Relaxed structures from a DFT study of Ni on Si's site paired with one Si vacancy in Ni2Si (Pnma)

They can include metastable forms and reference structures, such as a clean host or a free molecule. Learned potentials proposed many of the starting structures, and made any amorphous part.

A periodic cell (Ni97Si46), relaxed in r2SCAN:
143
Lattice="9.8632 0 7.0088 9.8632 0 -7.0088 0 11.0927 -7.0088" pbc="T T T"
Ni 10.084 10.162 -12.568
Ni 9.03 8.32 -10.932
Ni 10.701 6.475 -10.098
Ni 5.779 10.16 -10.088
Ni 10.705 10.183 -10.098
Si 8.432 6.462 -9.712
Si 8.438 10.182 -9.704
Si 13.324 10.195 -9.731
Ni 7.189 8.312 -9.079
Ni 12.113 8.33 -9.071
Ni 9.644 4.603 -8.45
Ni 4.726 8.29 -8.463
Ni 9.645 8.341 -8.446
Ni 14.584 8.322 -8.447
Si 10.914 2.76 -7.796
Si 5.995 6.46 -7.823
Si 10.878 6.475 -7.814
Si 5.869 10.187 -7.765
Si 10.902 10.195 -7.819
Si 15.851 10.172 -7.811
Ni 3.304 10.141 -7.454
Ni 8.195 2.767 -7.435
Ni 8.258 6.464 -7.426
Ni 13.15 6.478 -7.436
Ni 8.182 10.17 -7.427
Ni 13.165 10.166 -7.435
Ni 18.113 10.175 -7.428
Ni 6.571 4.61 -6.593
Ni 11.464 4.63 -6.584
Ni 6.585 8.298 -6.608
Ni 11.476 8.33 -6.594
Ni 16.445 8.325 -6.592
Si 8.856 0.931 -6.203
Si 8.836 4.609 -6.201
Si 13.739 4.632 -6.205
Si 3.879 8.307 -6.215
Si 8.828 8.332 -6.202
Si 13.752 8.325 -6.208
Ni 10.083 2.773 -5.556
Ni 5.15 6.465 -5.587
Ni 10.075 6.478 -5.56
Ni 15.006 6.481 -5.591
Ni 10.065 10.178 -5.571
Ni 15.015 10.174 -5.579
Ni 5.172 10.055 -5.524
Ni 12.55 2.797 -5.039
Ni 2.681 6.475 -4.95
Ni 12.54 6.479 -4.963
Ni 2.69 10.148 -4.979
Ni 12.54 10.146 -4.951
Ni 7.63 2.764 -4.924
Ni 7.62 6.46 -4.936
Ni 17.467 6.451 -4.938
Ni 7.599 10.244 -4.908
Ni 17.484 10.18 -4.935
Si 6.351 0.925 -4.301
Si 11.418 0.956 -4.279
Si 6.36 4.616 -4.311
Si 11.389 4.58 -4.258
Si 16.173 4.587 -4.294
Si 1.442 8.329 -4.308
Si 6.372 8.334 -4.318
Si 11.281 8.316 -4.312
Si 16.23 8.318 -4.313
Ni 9.092 0.922 -3.925
Ni 4.089 4.622 -3.939
Ni 9.075 4.616 -3.924
Ni 13.896 4.587 -3.909
Ni 4.09 8.319 -3.918
Ni 9.011 8.328 -3.923
Ni 13.963 8.309 -3.926
Ni 13.783 1.014 -3.834
Ni 5.777 2.779 -3.068
Ni 10.699 2.761 -3.07
Ni 5.775 6.476 -3.097
Ni 10.711 6.456 -3.095
Ni 15.629 6.462 -3.096
Ni 5.733 10.175 -3.072
Ni 10.706 10.159 -3.082
Ni 15.473 2.776 -3.032
Si 3.49 2.772 -2.728
Si 8.444 2.765 -2.693
Si 18.306 2.764 -2.7
Si 13.352 6.439 -2.719
Si 3.502 6.474 -2.707
Si 8.448 6.462 -2.701
Si 8.435 10.188 -2.703
Si 13.364 10.166 -2.711
Ni 2.24 0.922 -2.05
Ni 7.175 0.922 -2.054
Ni 17.027 0.941 -2.123
Ni 2.249 4.632 -2.067
Ni 7.19 4.63 -2.069
Ni 17.041 4.606 -2.081
Ni 7.189 8.323 -2.071
Ni 12.12 8.301 -2.073
Ni 12.094 0.933 -1.985
Ni 12.123 4.599 -2.022
Ni 4.697 0.92 -1.541
Ni 14.583 0.868 -1.465
Ni 4.723 4.656 -1.461
Ni 14.589 4.676 -1.47
Ni 9.623 0.953 -1.4
Ni 9.645 4.576 -1.415
Ni 9.656 8.319 -1.445
Si 11.016 2.767 -0.828
Si 15.76 2.766 -0.816
Si 10.896 6.442 -0.818
Si 5.982 6.484 -0.817
Si 10.91 10.178 -0.795
Si 5.844 2.752 -0.746
Ni 3.308 2.807 -0.464
Ni 13.276 2.773 -0.506
Ni 8.14 2.776 -0.42
Ni 8.249 6.465 -0.418
Ni 13.158 6.462 -0.429
Ni 1.643 0.92 0.436
Ni 6.533 0.923 0.435
Ni 11.504 0.929 0.443
Ni 16.444 0.929 0.418
Ni 6.556 4.644 0.41
Ni 11.516 4.612 0.423
Ni 11.475 8.305 0.411
Ni 4.059 0.933 0.796
Si 8.784 0.934 0.813
Si 13.776 0.937 0.765
Si 8.803 4.602 0.809
Si 13.785 4.604 0.771
Si 8.843 8.318 0.805
Ni 10.071 2.774 1.41
Ni 10.075 6.453 1.437
Ni 15.03 2.768 1.456
Ni 5.164 2.881 1.514
Ni 12.55 2.784 2.022
Ni 7.594 2.72 2.108
Si 11.338 0.928 2.715
Si 6.108 0.951 2.659
Si 11.296 4.62 2.696
Ni 9.092 0.932 3.08
Ni 13.937 0.923 3.05
Ni 9.027 4.61 3.081
Ni 10.713 2.781 3.923
Ni 9.643 0.931 5.567

A periodic cell (Ni97Si46), relaxed in r2SCAN:
143
Lattice="9.8632 0 7.0088 9.8632 0 -7.0088 0 11.0927 -7.0088" pbc="T T T"
Ni 10.082 10.167 -12.576
Ni 9.037 8.322 -10.931
Ni 10.709 6.474 -10.087
Ni 5.785 10.155 -10.093
Ni 10.707 10.178 -10.096
Si 8.444 6.464 -9.708
Si 8.439 10.174 -9.706
Si 13.33 10.158 -9.711
Ni 7.191 8.31 -9.082
Ni 12.114 8.314 -9.07
Ni 4.725 8.296 -8.466
Ni 14.583 8.327 -8.46
Ni 9.668 4.613 -8.442
Ni 9.655 8.305 -8.437
Si 10.979 2.789 -7.786
Si 10.959 6.447 -7.799
Si 5.975 6.454 -7.823
Si 5.876 10.188 -7.77
Si 10.895 10.166 -7.811
Si 15.84 10.177 -7.819
Ni 3.308 10.143 -7.46
Ni 8.232 2.777 -7.433
Ni 13.224 6.42 -7.41
Ni 8.24 6.458 -7.431
Ni 8.191 10.159 -7.43
Ni 13.165 10.156 -7.425
Ni 18.106 10.18 -7.429
Ni 6.571 4.615 -6.592
Ni 11.593 4.63 -6.56
Ni 6.573 8.301 -6.609
Ni 11.498 8.316 -6.589
Ni 16.422 8.317 -6.6
Si 8.857 0.932 -6.207
Si 8.846 4.617 -6.205
Si 3.886 8.309 -6.219
Si 8.822 8.32 -6.205
Si 13.775 8.289 -6.222
Ni 10.094 2.783 -5.574
Ni 5.152 6.468 -5.581
Ni 10.084 6.467 -5.578
Ni 10.065 10.166 -5.571
Ni 15.011 10.162 -5.581
Ni 15.002 6.45 -5.537
Ni 5.169 10.072 -5.525
Ni 12.553 2.763 -5.028
Ni 12.535 6.528 -4.974
Ni 2.688 10.133 -4.982
Ni 12.538 10.154 -4.95
Ni 7.626 2.77 -4.94
Ni 2.682 6.471 -4.948
Ni 7.621 6.457 -4.944
Ni 17.478 6.454 -4.926
Ni 7.604 10.231 -4.919
Ni 17.479 10.172 -4.94
Si 6.359 0.924 -4.303
Si 11.371 0.929 -4.317
Si 6.364 4.617 -4.303
Si 11.382 4.618 -4.32
Si 16.121 4.62 -4.343
Si 1.444 8.323 -4.305
Si 6.373 8.333 -4.317
Si 11.272 8.319 -4.308
Si 16.219 8.303 -4.323
Ni 13.848 4.636 -3.983
Ni 9.073 0.928 -3.928
Ni 13.826 0.923 -3.883
Ni 4.094 4.623 -3.939
Ni 9.078 4.616 -3.931
Ni 4.094 8.304 -3.921
Ni 9.006 8.322 -3.925
Ni 13.962 8.32 -3.934
Ni 5.798 2.774 -3.071
Ni 10.706 2.775 -3.085
Ni 15.563 2.778 -3.074
Ni 5.795 6.479 -3.085
Ni 10.695 6.462 -3.089
Ni 15.615 6.464 -3.086
Ni 5.74 10.186 -3.081
Ni 10.694 10.162 -3.083
Si 3.513 2.776 -2.695
Si 8.433 2.771 -2.699
Si 13.294 2.797 -2.733
Si 18.316 2.773 -2.702
Si 3.52 6.467 -2.681
Si 8.43 6.464 -2.701
Si 13.345 6.461 -2.727
Si 8.43 10.185 -2.702
Si 13.37 10.168 -2.712
Ni 2.253 0.921 -2.059
Ni 7.183 0.916 -2.062
Ni 17.035 0.94 -2.116
Ni 2.26 4.631 -2.051
Ni 7.19 4.627 -2.063
Ni 17.043 4.614 -2.099
Ni 7.183 8.331 -2.065
Ni 12.113 8.311 -2.075
Ni 12.09 0.928 -2.019
Ni 12.091 4.631 -2.034
Ni 4.711 0.924 -1.551
Ni 4.734 4.638 -1.517
Ni 14.572 4.622 -1.462
Ni 9.624 0.926 -1.413
Ni 14.576 0.918 -1.439
Ni 9.628 4.611 -1.419
Ni 9.643 8.327 -1.437
Si 10.898 2.77 -0.799
Si 15.828 2.771 -0.81
Si 5.894 6.45 -0.765
Si 10.886 6.467 -0.806
Si 10.913 10.183 -0.799
Si 5.811 2.782 -0.716
Ni 8.159 2.775 -0.425
Ni 13.172 2.776 -0.43
Ni 3.357 2.859 -0.435
Ni 8.205 6.476 -0.421
Ni 13.162 6.464 -0.432
Ni 1.666 0.924 0.423
Ni 6.549 0.933 0.408
Ni 11.478 0.922 0.435
Ni 16.443 0.925 0.416
Ni 6.574 4.636 0.411
Ni 11.485 4.62 0.429
Ni 11.48 8.315 0.413
Si 8.793 0.931 0.809
Si 13.755 0.923 0.787
Ni 4.074 0.955 0.755
Si 8.805 4.614 0.809
Si 13.766 4.619 0.79
Si 8.823 8.319 0.805
Ni 10.065 2.773 1.444
Ni 15.018 2.768 1.434
Ni 10.071 6.469 1.444
Ni 5.132 2.909 1.508
Ni 7.602 2.752 2.104
Ni 12.543 2.78 2.056
Si 6.158 0.956 2.616
Si 11.326 0.923 2.715
Si 11.308 4.623 2.708
Ni 9.078 0.932 3.082
Ni 13.949 0.926 3.057
Ni 9.05 4.619 3.083
Ni 10.719 2.778 3.936
Ni 9.662 0.95 5.572

A periodic cell (Ni97Si46), relaxed in r2SCAN:
143
Lattice="9.8632 0 7.0088 9.8632 0 -7.0088 0 11.0927 -7.0088" pbc="T T T"
Ni 10.086 10.174 -12.577
Ni 9.037 8.327 -10.931
Ni 10.709 6.471 -10.087
Ni 5.788 10.167 -10.089
Ni 10.711 10.184 -10.097
Si 8.438 6.469 -9.711
Si 8.437 10.182 -9.705
Si 13.332 10.159 -9.711
Ni 7.184 8.31 -9.086
Ni 12.109 8.319 -9.064
Ni 9.636 4.609 -8.473
Ni 4.727 8.287 -8.472
Ni 9.64 8.33 -8.441
Ni 14.584 8.309 -8.441
Si 10.9 2.773 -7.779
Si 5.984 6.447 -7.829
Si 10.858 6.46 -7.789
Si 5.866 10.187 -7.769
Si 10.9 10.171 -7.81
Si 15.831 10.171 -7.817
Ni 3.319 10.137 -7.456
Ni 8.235 2.774 -7.429
Ni 8.248 6.46 -7.427
Ni 13.126 6.471 -7.44
Ni 8.172 10.162 -7.432
Ni 13.171 10.158 -7.425
Ni 18.091 10.178 -7.429
Ni 6.617 4.614 -6.586
Ni 6.568 8.291 -6.611
Ni 11.481 8.322 -6.585
Ni 16.435 8.322 -6.595
Ni 11.378 4.628 -6.521
Si 8.841 0.925 -6.206
Si 8.914 4.615 -6.189
Si 13.632 4.636 -6.184
Si 3.888 8.303 -6.217
Si 8.811 8.331 -6.204
Si 13.746 8.3 -6.197
Ni 15.012 6.447 -5.606
Ni 5.155 6.454 -5.587
Ni 10.068 10.168 -5.568
Ni 15.011 10.164 -5.574
Ni 10.084 2.721 -5.538
Ni 10.068 6.528 -5.538
Ni 5.174 10.058 -5.519
Ni 12.536 2.839 -4.998
Ni 12.535 6.459 -4.988
Ni 2.688 10.144 -4.978
Ni 7.629 2.771 -4.931
Ni 2.686 6.465 -4.949
Ni 7.624 6.457 -4.931
Ni 17.476 6.478 -4.945
Ni 12.538 10.144 -4.946
Ni 7.609 10.217 -4.914
Ni 17.482 10.182 -4.938
Si 6.357 0.933 -4.302
Si 11.382 0.956 -4.309
Si 6.375 4.617 -4.312
Si 16.22 4.613 -4.32
Si 1.446 8.325 -4.303
Si 6.372 8.322 -4.317
Si 11.302 8.289 -4.296
Si 16.222 8.319 -4.315
Ni 9.152 4.615 -3.958
Ni 9.084 0.931 -3.924
Ni 13.823 0.933 -3.878
Ni 4.103 4.621 -3.928
Ni 13.96 4.639 -3.931
Ni 4.091 8.306 -3.919
Ni 9.029 8.319 -3.923
Ni 13.96 8.312 -3.924
Ni 5.775 2.789 -3.077
Ni 10.757 2.813 -3.104
Ni 15.556 2.766 -3.075
Ni 10.763 6.421 -3.108
Ni 5.769 6.466 -3.094
Ni 15.604 6.47 -3.096
Ni 5.74 10.168 -3.074
Ni 10.708 10.153 -3.084
Si 13.25 2.818 -2.753
Si 3.498 2.776 -2.709
Si 8.498 2.793 -2.714
Si 18.31 2.763 -2.702
Si 8.507 6.442 -2.719
Si 13.29 6.443 -2.749
Si 3.5 6.465 -2.702
Si 8.439 10.174 -2.7
Si 13.373 10.17 -2.711
Ni 2.248 0.918 -2.055
Ni 17.031 0.93 -2.12
Ni 7.192 0.95 -2.071
Ni 7.204 4.63 -2.08
Ni 17.032 4.614 -2.09
Ni 7.197 8.298 -2.079
Ni 12.119 8.319 -2.057
Ni 12.096 0.922 -2.011
Ni 2.246 4.627 -2.045
Ni 12.109 4.629 -2.002
Ni 4.71 0.93 -1.547
Ni 9.647 4.608 -1.454
Ni 9.631 0.916 -1.411
Ni 14.577 0.919 -1.444
Ni 14.581 4.622 -1.444
Ni 4.723 4.652 -1.427
Ni 9.656 8.342 -1.436
Si 5.882 2.761 -0.76
Si 10.904 2.77 -0.822
Si 15.834 2.774 -0.811
Si 6.001 6.474 -0.82
Si 10.889 6.466 -0.826
Si 10.925 10.188 -0.794
Ni 3.291 2.808 -0.447
Ni 8.196 2.773 -0.43
Ni 13.179 2.773 -0.434
Ni 8.266 6.478 -0.427
Ni 13.165 6.465 -0.434
Ni 1.679 0.929 0.431
Ni 6.551 0.926 0.413
Ni 11.485 0.925 0.434
Ni 16.433 0.928 0.417
Ni 6.614 4.64 0.4
Ni 11.471 4.62 0.428
Ni 11.484 8.313 0.415
Ni 4.081 0.936 0.77
Si 8.8 0.921 0.809
Si 13.76 0.926 0.786
Si 8.849 4.612 0.796
Si 13.748 4.618 0.794
Si 8.838 8.329 0.805
Ni 10.071 2.763 1.441
Ni 15.021 2.78 1.43
Ni 10.079 6.475 1.447
Ni 5.168 2.911 1.471
Ni 7.606 2.721 2.093
Ni 12.545 2.786 2.055
Si 6.163 0.931 2.631
Si 11.329 0.922 2.714
Si 11.295 4.623 2.709
Ni 9.082 0.923 3.084
Ni 13.947 0.924 3.054
Ni 9.019 4.618 3.075
Ni 10.717 2.78 3.934
Ni 9.651 0.929 5.572

A periodic cell (Ni97Si46), relaxed in r2SCAN:
143
Lattice="9.8632 0 7.0088 9.8632 0 -7.0088 0 11.0927 -7.0088" pbc="T T T"
Ni 10.087 10.157 -12.563
Ni 9.034 8.318 -10.926
Ni 10.703 6.476 -10.095
Ni 5.791 10.163 -10.09
Ni 10.711 10.18 -10.095
Si 8.445 6.45 -9.699
Si 8.435 10.18 -9.706
Si 13.324 10.16 -9.717
Ni 7.195 8.309 -9.076
Ni 12.111 8.312 -9.064
Ni 9.659 4.601 -8.495
Ni 4.732 8.286 -8.468
Ni 9.646 8.326 -8.437
Ni 14.585 8.319 -8.446
Si 10.873 6.448 -7.803
Si 5.997 6.451 -7.825
Si 5.865 10.194 -7.766
Si 10.894 10.173 -7.808
Si 15.852 10.182 -7.812
Ni 3.316 10.135 -7.464
Ni 8.242 2.768 -7.44
Ni 8.257 6.462 -7.42
Ni 13.147 6.47 -7.432
Ni 8.178 10.167 -7.428
Ni 13.166 10.164 -7.431
Ni 18.115 10.182 -7.42
Ni 6.613 4.618 -6.587
Ni 11.425 4.583 -6.616
Ni 6.564 8.306 -6.607
Ni 11.486 8.314 -6.591
Ni 16.426 8.318 -6.593
Si 8.954 0.956 -6.258
Si 8.92 4.587 -6.251
Si 13.686 4.587 -6.243
Si 3.893 8.312 -6.217
Si 8.815 8.331 -6.198
Si 13.762 8.315 -6.208
Ni 14.997 6.442 -5.59
Ni 5.154 6.462 -5.59
Ni 10.075 6.481 -5.554
Ni 10.067 10.164 -5.571
Ni 15.021 10.177 -5.583
Ni 10.091 2.777 -5.508
Ni 5.163 10.094 -5.516
Ni 12.55 2.807 -5.001
Ni 2.687 10.142 -4.986
Ni 12.543 10.157 -4.953
Ni 7.622 2.763 -4.948
Ni 2.683 6.462 -4.947
Ni 7.614 6.473 -4.947
Ni 12.54 6.482 -4.942
Ni 17.476 6.467 -4.94
Ni 7.611 10.226 -4.905
Ni 17.486 10.173 -4.945
Si 6.366 0.932 -4.299
Si 11.363 0.931 -4.343
Si 6.373 4.609 -4.31
Si 11.297 4.615 -4.326
Si 16.224 4.605 -4.313
Si 1.446 8.325 -4.307
Si 6.371 8.337 -4.317
Si 11.283 8.319 -4.311
Si 16.239 8.32 -4.312
Ni 9.059 0.922 -3.938
Ni 13.83 0.925 -3.891
Ni 4.107 4.616 -3.931
Ni 9.018 4.619 -3.932
Ni 13.941 4.638 -3.93
Ni 4.096 8.311 -3.923
Ni 9.014 8.33 -3.917
Ni 13.978 8.32 -3.932
Ni 5.742 2.779 -3.065
Ni 10.713 2.767 -3.074
Ni 15.562 2.771 -3.056
Ni 5.785 6.474 -3.097
Ni 10.694 6.465 -3.087
Ni 15.643 6.464 -3.096
Ni 5.735 10.177 -3.066
Ni 10.714 10.159 -3.08
Si 3.429 2.771 -2.71
Si 8.435 2.763 -2.704
Si 13.303 2.786 -2.714
Si 3.518 6.474 -2.708
Si 8.428 6.469 -2.702
Si 13.371 6.472 -2.705
Si 8.458 10.201 -2.686
Si 13.375 10.165 -2.722
Ni 7.171 0.929 -2.056
Ni 17.045 0.953 -2.122
Ni 7.178 4.62 -2.067
Ni 12.105 4.636 -2.056
Ni 17.05 4.59 -2.086
Ni 7.19 8.333 -2.068
Ni 12.12 8.311 -2.071
Ni 2.259 0.866 -2.033
Ni 12.092 0.922 -2.017
Ni 2.257 4.684 -2.045
Ni 4.697 0.923 -1.553
Ni 9.62 0.926 -1.417
Ni 14.585 0.922 -1.436
Ni 4.712 4.641 -1.45
Ni 9.634 4.604 -1.433
Ni 14.586 4.624 -1.437
Ni 9.656 8.343 -1.435
Si 10.889 2.768 -0.789
Si 15.854 2.765 -0.798
Si 5.978 6.474 -0.815
Si 10.88 6.468 -0.804
Si 10.915 10.212 -0.781
Si 5.812 2.747 -0.735
Ni 3.144 2.797 -0.506
Ni 8.156 2.773 -0.424
Ni 13.166 2.776 -0.431
Ni 8.246 6.472 -0.418
Ni 13.153 6.465 -0.425
Ni 6.535 0.93 0.43
Ni 11.472 0.925 0.443
Ni 16.491 0.923 0.426
Ni 1.611 0.98 0.402
Ni 6.568 4.629 0.402
Ni 11.476 4.619 0.427
Ni 11.487 8.322 0.412
Ni 4.02 0.969 0.74
Si 8.796 0.932 0.809
Si 13.75 0.926 0.786
Si 8.819 4.604 0.805
Si 13.754 4.618 0.8
Si 8.831 8.322 0.808
Ni 15.03 2.769 1.42
Ni 10.076 6.471 1.442
Ni 10.073 2.773 1.462
Ni 5.167 2.88 1.518
Ni 12.556 2.785 2.031
Ni 7.615 2.724 2.129
Si 6.186 0.933 2.658
Si 11.352 0.935 2.736
Si 11.31 4.611 2.722
Ni 13.957 0.93 3.049
Ni 9.109 0.93 3.076
Ni 9.044 4.614 3.076
Ni 10.819 2.779 3.994
Si 8.564 2.764 4.337
Ni 9.671 0.946 5.526

A periodic cell (Ni97Si46), relaxed in r2SCAN:
143
Lattice="9.8632 0 7.0088 9.8632 0 -7.0088 0 11.0927 -7.0088" pbc="T T T"
Ni 10.08 10.204 -12.539
Ni 9.032 8.328 -10.935
Ni 10.704 6.48 -10.1
Ni 5.781 10.171 -10.088
Ni 10.684 10.186 -10.088
Si 8.436 6.474 -9.71
Si 8.412 10.191 -9.731
Si 13.333 10.164 -9.712
Ni 7.186 8.32 -9.08
Ni 12.109 8.32 -9.069
Ni 9.655 4.613 -8.464
Ni 4.724 8.294 -8.459
Ni 9.64 8.325 -8.444
Ni 14.592 8.347 -8.437
Si 10.842 2.724 -7.755
Si 5.985 6.452 -7.826
Si 10.888 6.471 -7.816
Si 5.869 10.193 -7.76
Si 10.882 10.175 -7.807
Si 15.908 10.205 -7.798
Ni 3.277 10.138 -7.469
Ni 8.302 2.717 -7.409
Ni 8.252 6.455 -7.423
Ni 13.16 6.482 -7.431
Ni 8.193 10.165 -7.435
Ni 13.151 10.173 -7.433
Ni 18.165 10.224 -7.409
Ni 6.586 4.609 -6.592
Ni 11.478 4.615 -6.601
Ni 6.574 8.299 -6.609
Ni 11.483 8.319 -6.588
Ni 16.449 8.332 -6.592
Si 8.859 4.581 -6.217
Si 13.743 4.624 -6.218
Si 3.879 8.317 -6.217
Si 8.823 8.325 -6.203
Si 13.758 8.331 -6.209
Ni 5.146 6.465 -5.587
Ni 10.074 6.46 -5.569
Ni 15.009 6.476 -5.586
Ni 10.072 10.164 -5.561
Ni 15.023 10.18 -5.589
Ni 10.08 2.737 -5.531
Ni 5.176 10.061 -5.506
Ni 7.615 2.817 -4.97
Ni 12.555 2.79 -4.974
Ni 17.478 10.124 -4.97
Ni 2.692 10.15 -4.974
Ni 12.547 10.166 -4.95
Ni 2.677 6.473 -4.949
Ni 7.614 6.463 -4.943
Ni 12.541 6.468 -4.949
Ni 17.477 6.478 -4.943
Ni 7.614 10.212 -4.91
Si 6.452 0.924 -4.313
Si 11.273 0.924 -4.35
Si 6.357 4.617 -4.309
Si 11.292 4.595 -4.318
Si 16.234 4.613 -4.314
Si 1.429 8.346 -4.317
Si 6.371 8.328 -4.315
Si 11.292 8.318 -4.308
Si 16.22 8.324 -4.309
Ni 8.97 0.924 -3.997
Ni 13.842 0.924 -3.889
Ni 4.094 4.618 -3.929
Ni 9.033 4.613 -3.926
Ni 13.954 4.632 -3.918
Ni 4.091 8.308 -3.918
Ni 9.021 8.322 -3.924
Ni 13.957 8.323 -3.929
Ni 5.781 2.77 -3.079
Ni 10.684 2.755 -3.079
Ni 15.603 2.771 -3.059
Ni 5.768 6.471 -3.095
Ni 10.704 6.46 -3.092
Ni 15.631 6.469 -3.096
Ni 5.74 10.17 -3.059
Ni 10.722 10.158 -3.069
Si 8.411 2.75 -2.723
Si 3.503 2.761 -2.717
Si 13.333 2.777 -2.703
Si 18.312 2.761 -2.68
Si 3.503 6.473 -2.701
Si 8.436 6.466 -2.701
Si 13.366 6.468 -2.701
Si 8.449 10.18 -2.68
Si 13.366 10.179 -2.717
Ni 2.247 0.924 -2.055
Ni 17.042 0.924 -2.089
Ni 2.256 4.632 -2.066
Ni 7.186 4.621 -2.071
Ni 12.109 4.621 -2.061
Ni 17.051 4.622 -2.077
Ni 7.188 8.319 -2.077
Ni 12.119 8.309 -2.065
Ni 7.162 0.924 -2.032
Ni 12.09 0.924 -2.035
Ni 4.692 0.924 -1.547
Ni 4.724 4.647 -1.451
Ni 9.655 8.328 -1.455
Ni 9.618 0.924 -1.445
Ni 14.592 0.924 -1.429
Ni 9.64 4.616 -1.435
Ni 14.592 4.594 -1.428
Si 5.868 2.748 -0.75
Si 15.908 2.736 -0.789
Si 10.882 2.765 -0.799
Si 5.984 6.489 -0.817
Si 10.888 6.469 -0.807
Si 10.842 10.217 -0.745
Ni 3.277 2.803 -0.46
Ni 8.192 2.776 -0.427
Ni 13.152 2.768 -0.424
Ni 8.252 6.486 -0.414
Ni 13.16 6.459 -0.423
Ni 1.714 0.924 0.43
Ni 6.565 0.924 0.434
Ni 11.474 0.924 0.436
Ni 6.573 4.642 0.4
Ni 11.483 4.622 0.421
Ni 11.477 8.326 0.408
Ni 16.561 0.924 0.456
Ni 4.096 0.924 0.755
Si 8.819 0.924 0.799
Si 13.756 0.924 0.785
Si 8.822 4.616 0.805
Si 13.759 4.61 0.8
Si 8.859 8.36 0.791
Ni 10.072 2.777 1.447
Ni 15.023 2.761 1.419
Ni 10.074 6.48 1.44
Ni 5.176 2.88 1.504
Ni 7.614 2.729 2.098
Ni 12.547 2.775 2.058
Si 6.195 0.924 2.657
Si 11.318 0.924 2.721
Si 11.291 4.623 2.701
Ni 14.006 0.924 3.039
Ni 9.071 0.924 3.077
Ni 9.021 4.618 3.085
Ni 10.722 2.783 3.939
Ni 9.653 0.924 5.516

A periodic cell (Ni97Si46), relaxed in r2SCAN:
143
Lattice="9.8632 0 7.0088 9.8632 0 -7.0088 0 11.0927 -7.0088" pbc="T T T"
Ni 10.081 10.156 -12.572
Ni 9.027 8.319 -10.924
Ni 10.654 6.473 -10.093
Ni 5.781 10.152 -10.086
Ni 10.719 10.182 -10.095
Si 8.345 6.442 -9.761
Si 8.445 10.179 -9.703
Si 13.328 10.165 -9.714
Ni 7.19 8.325 -9.06
Ni 12.104 8.307 -9.073
Ni 9.651 4.611 -8.456
Ni 4.729 8.296 -8.457
Ni 9.643 8.337 -8.45
Ni 14.578 8.315 -8.442
Si 10.91 2.768 -7.809
Si 5.991 6.457 -7.839
Si 10.884 6.464 -7.816
Si 5.87 10.19 -7.76
Si 10.891 10.178 -7.812
Si 15.837 10.17 -7.806
Ni 3.294 10.137 -7.463
Ni 8.253 2.764 -7.436
Ni 8.264 6.471 -7.439
Ni 13.153 6.467 -7.43
Ni 8.188 10.173 -7.425
Ni 13.155 10.164 -7.43
Ni 18.107 10.164 -7.422
Ni 6.556 4.616 -6.577
Ni 11.53 4.625 -6.587
Ni 6.576 8.3 -6.603
Ni 11.474 8.319 -6.59
Ni 16.428 8.322 -6.584
Si 8.863 0.924 -6.207
Si 8.828 4.617 -6.211
Si 13.833 4.629 -6.205
Si 3.886 8.313 -6.217
Si 8.828 8.326 -6.205
Si 13.744 8.322 -6.209
Ni 10.094 2.785 -5.566
Ni 5.148 6.476 -5.579
Ni 10.083 6.462 -5.567
Ni 10.061 10.181 -5.57
Ni 15.011 10.167 -5.569
Ni 15.003 6.524 -5.55
Ni 5.17 10.069 -5.506
Ni 12.565 2.812 -4.973
Ni 17.469 6.459 -4.987
Ni 2.686 10.133 -4.978
Ni 7.624 2.758 -4.94
Ni 2.675 6.464 -4.947
Ni 7.618 6.464 -4.945
Ni 12.551 6.468 -4.936
Ni 7.608 10.214 -4.915
Ni 12.534 10.154 -4.948
Ni 17.48 10.168 -4.932
Si 6.359 0.921 -4.293
Si 11.383 0.932 -4.322
Si 6.38 4.614 -4.294
Si 11.315 4.617 -4.304
Si 1.432 8.315 -4.306
Si 6.368 8.328 -4.311
Si 11.287 8.309 -4.309
Si 16.247 8.293 -4.293
Ni 14.061 4.636 -3.955
Ni 9.08 0.923 -3.926
Ni 13.865 0.931 -3.892
Ni 4.105 4.62 -3.938
Ni 9.036 4.614 -3.921
Ni 4.088 8.306 -3.918
Ni 9.018 8.319 -3.924
Ni 13.976 8.315 -3.929
Ni 5.794 2.777 -3.065
Ni 10.703 2.772 -3.082
Ni 15.676 2.822 -3.089
Ni 15.696 6.425 -3.108
Ni 5.785 6.471 -3.086
Ni 10.692 6.458 -3.084
Ni 5.738 10.176 -3.067
Ni 10.706 10.156 -3.086
Si 3.509 2.772 -2.716
Si 8.429 2.765 -2.697
Si 13.408 2.809 -2.723
Si 18.213 2.796 -2.747
Si 13.434 6.446 -2.716
Si 3.51 6.466 -2.702
Si 8.425 6.462 -2.701
Si 8.44 10.174 -2.698
Si 13.365 10.163 -2.712
Ni 2.238 0.929 -2.072
Ni 7.178 0.912 -2.053
Ni 17.04 0.916 -2.079
Ni 2.237 4.626 -2.09
Ni 12.127 4.625 -2.067
Ni 7.183 8.327 -2.067
Ni 12.126 8.288 -2.077
Ni 12.109 0.95 -2.029
Ni 7.179 4.626 -2.038
Ni 17.051 4.618 -2.001
Ni 4.702 0.925 -1.551
Ni 4.71 4.646 -1.479
Ni 14.587 4.621 -1.455
Ni 9.629 0.936 -1.412
Ni 14.584 0.918 -1.433
Ni 9.639 4.603 -1.404
Ni 9.651 8.318 -1.439
Si 10.916 2.776 -0.805
Si 15.841 2.768 -0.816
Si 5.956 6.469 -0.788
Si 10.896 6.456 -0.808
Si 10.907 10.174 -0.799
Si 5.837 2.76 -0.723
Ni 3.301 2.812 -0.455
Ni 8.145 2.781 -0.43
Ni 13.182 2.772 -0.428
Ni 8.222 6.465 -0.425
Ni 13.165 6.466 -0.43
Ni 1.648 0.925 0.417
Ni 6.534 0.925 0.437
Ni 11.486 0.928 0.432
Ni 16.446 0.924 0.427
Ni 11.522 4.618 0.421
Ni 11.48 8.307 0.414
Ni 6.465 4.641 0.471
Ni 4.051 0.919 0.749
Si 8.782 0.947 0.817
Si 13.758 0.92 0.788
Si 8.702 4.609 0.835
Si 13.783 4.619 0.794
Si 8.825 8.301 0.817
Ni 10.065 2.795 1.416
Ni 15.016 2.761 1.443
Ni 10.074 6.438 1.425
Ni 5.162 2.823 1.536
Ni 7.596 2.764 2.041
Ni 12.534 2.782 2.058
Si 6.235 0.946 2.682
Si 11.297 0.931 2.707
Si 11.267 4.621 2.696
Ni 9.047 0.936 3.088
Ni 13.946 0.921 3.054
Ni 9.02 4.619 3.074
Ni 10.657 2.778 3.926
Ni 9.65 0.918 5.558
